Relaxed surfaces of LaNaSnPb2Se5 (Cm)

Miller indices refer to the conventional cell with roughly a = 13.7 Å, b = 6.1 Å, c = 9.7 Å, beta = 135.0°. A slab's termination, or an adsorbate's site, needn't be the most stable one. Unless it was free, the lattice is the bulk crystal's, which may come from another functional.

A (001) slab (2 La, 2 Na, 4 Pb, 10 Se and 2 Sn atoms), relaxed in r2SCAN with the first 8 atoms held:
20
Lattice="6.1074 0 0 3.0537 6.8801 0 0 0 28.0164" pbc="T T F"
Se 6.107 2.69 11.909
Sn 3.054 2.832 11.976
Se 3.054 5.463 13.198
Pb 6.107 5.559 13.339
Se 3.054 1.334 14.708
Na 6.107 1.409 14.677
Pb 3.054 4.055 16.101
Se 6.107 4.144 16.156
Se 6.107 1.338 7.927
Na 3.054 1.502 8.058
Pb 6.107 3.825 9.228
Se 3.054 4.059 9.401
La 3.054 6.848 10.461
Se 3.054 0.029 10.75
La 3.054 0.064 17.377
Se 3.054 6.837 17.513
Sn 6.107 3.083 18.748
Se 3.054 2.79 18.857
Pb 3.054 5.436 19.981
Se 6.107 5.524 20.023
